Relaxed structures: Na3Ag3As2

A uniaxial stress strained Na3Ag3As2 along [1-100]. Positive strain is tensile. Indices refer to the conventional cell of the ordered crystal (R-3m). The atoms and the rest of the lattice relaxed, so that the only stress is the imposed one.

Na3Ag3As2 (R-3m), +1.2% uniaxial strain along [1-100], relaxed in HSE06 (VASP):
{"group": "C2/m", "cell": {"a": 9.961, "b": 5.648, "c": 7.616, "beta": 116.8}, "sites": [["Ag", "2c", 0, 0, 0.5], ["Ag", "4f", 0.25, 0.25, 0.5], ["As", "4i", 0.2355, 0.5, 0.212], ["Na", "2a", 0, 0, 0], ["Na", "4i", 0.095, 0.5, 0.7811]]}

Na3Ag3As2 (R-3m), +1.2% uniaxial strain along [1-100], relaxed in PBEsol (GPAW):
{"group": "C2/m", "cell": {"a": 9.803, "b": 5.561, "c": 7.477, "beta": 116.87}, "sites": [["Ag", "2c", 0, 0, 0.5], ["Ag", "4f", 0.25, 0.25, 0.5], ["As", "4i", 0.2332, 0.5, 0.2057], ["Na", "2a", 0, 0, 0], ["Na", "4i", 0.0909, 0.5, 0.7687]]}

Na3Ag3As2 (R-3m), +1.2% uniaxial strain along [1-100], relaxed in r2SCAN (VASP):
{"group": "C2/m", "cell": {"a": 9.83, "b": 5.573, "c": 7.582, "beta": 116.57}, "sites": [["Ag", "2c", 0, 0, 0.5], ["Ag", "4f", 0.25, 0.25, 0.5], ["As", "4i", 0.234, 0.5, 0.2077], ["Na", "2a", 0, 0, 0], ["Na", "4i", 0.0939, 0.5, 0.7763]]}

Na3Ag3As2 (R-3m), +2.4% uniaxial strain along [1-100], relaxed in HSE06 (VASP):
{"group": "C2/m", "cell": {"a": 10.081, "b": 5.615, "c": 7.673, "beta": 117.87}, "sites": [["Ag", "2c", 0, 0, 0.5], ["Ag", "4f", 0.25, 0.25, 0.5], ["As", "4i", 0.2337, 0.5, 0.2123], ["Na", "2a", 0, 0, 0], ["Na", "4i", 0.0971, 0.5, 0.7813]]}

Na3Ag3As2 (R-3m), +2.4% uniaxial strain along [1-100], relaxed in PBEsol (GPAW):
{"group": "C2/m", "cell": {"a": 9.921, "b": 5.533, "c": 7.529, "beta": 117.9}, "sites": [["Ag", "2c", 0, 0, 0.5], ["Ag", "4f", 0.25, 0.25, 0.5], ["As", "4i", 0.2316, 0.5, 0.2059], ["Na", "2a", 0, 0, 0], ["Na", "4i", 0.0923, 0.5, 0.7686]]}

Na3Ag3As2 (R-3m), +2.4% uniaxial strain along [1-100], relaxed in r2SCAN (VASP):
{"group": "C2/m", "cell": {"a": 9.949, "b": 5.546, "c": 7.624, "beta": 117.49}, "sites": [["Ag", "2c", 0, 0, 0.5], ["Ag", "4f", 0.25, 0.25, 0.5], ["As", "4i", 0.2329, 0.5, 0.2079], ["Na", "2a", 0, 0, 0], ["Na", "4i", 0.0943, 0.5, 0.7759]]}

Na3Ag3As2 (R-3m), +3.6% uniaxial strain along [1-100], relaxed in HSE06 (VASP):
{"group": "C2/m", "cell": {"a": 10.201, "b": 5.587, "c": 7.722, "beta": 118.83}, "sites": [["Ag", "2c", 0, 0, 0.5], ["Ag", "4f", 0.25, 0.25, 0.5], ["As", "4i", 0.2324, 0.5, 0.2125], ["Na", "2a", 0, 0, 0], ["Na", "4i", 0.0989, 0.5, 0.7812]]}

Na3Ag3As2 (R-3m), +3.6% uniaxial strain along [1-100], relaxed in PBEsol (GPAW):
{"group": "C2/m", "cell": {"a": 10.039, "b": 5.509, "c": 7.577, "beta": 118.86}, "sites": [["Ag", "2c", 0, 0, 0.5], ["Ag", "4f", 0.25, 0.25, 0.5], ["As", "4i", 0.2302, 0.5, 0.2062], ["Na", "2a", 0, 0, 0], ["Na", "4i", 0.0937, 0.5, 0.7687]]}

Na3Ag3As2 (R-3m), +3.6% uniaxial strain along [1-100], relaxed in r2SCAN (VASP):
{"group": "C2/m", "cell": {"a": 10.067, "b": 5.52, "c": 7.675, "beta": 118.49}, "sites": [["Ag", "2c", 0, 0, 0.5], ["Ag", "4f", 0.25, 0.25, 0.5], ["As", "4i", 0.2313, 0.5, 0.2081], ["Na", "2a", 0, 0, 0], ["Na", "4i", 0.0962, 0.5, 0.7759]]}

Na3Ag3As2 (R-3m), +3.6% uniaxial strain along [1-100], other dimensions held, relaxed in HSE06 (VASP):
{"group": "C2/m", "cell": {"a": 10.198, "b": 5.683, "c": 7.612, "beta": 116.52}, "sites": [["Ag", "2c", 0, 0, 0.5], ["Ag", "4f", 0.25, 0.25, 0.5], ["As", "4i", 0.2405, 0.5, 0.2153], ["Na", "2a", 0, 0, 0], ["Na", "4i", 0.0989, 0.5, 0.7824]]}

Na3Ag3As2 (R-3m), +3.6% uniaxial strain along [1-100], other dimensions held, relaxed in PBEsol (GPAW):
{"group": "C2/m", "cell": {"a": 10.036, "b": 5.593, "c": 7.475, "beta": 116.59}, "sites": [["Ag", "2c", 0, 0, 0.5], ["Ag", "4f", 0.25, 0.25, 0.5], ["As", "4i", 0.2386, 0.5, 0.2092], ["Na", "2a", 0, 0, 0], ["Na", "4i", 0.0919, 0.5, 0.7696]]}

Na3Ag3As2 (R-3m), +3.6% uniaxial strain along [1-100], other dimensions held, relaxed in r2SCAN (VASP):
{"group": "C2/m", "cell": {"a": 10.064, "b": 5.609, "c": 7.575, "beta": 116.29}, "sites": [["Ag", "2c", 0, 0, 0.5], ["Ag", "4f", 0.25, 0.25, 0.5], ["As", "4i", 0.2389, 0.5, 0.2109], ["Na", "2a", 0, 0, 0], ["Na", "4i", 0.0946, 0.5, 0.7768]]}
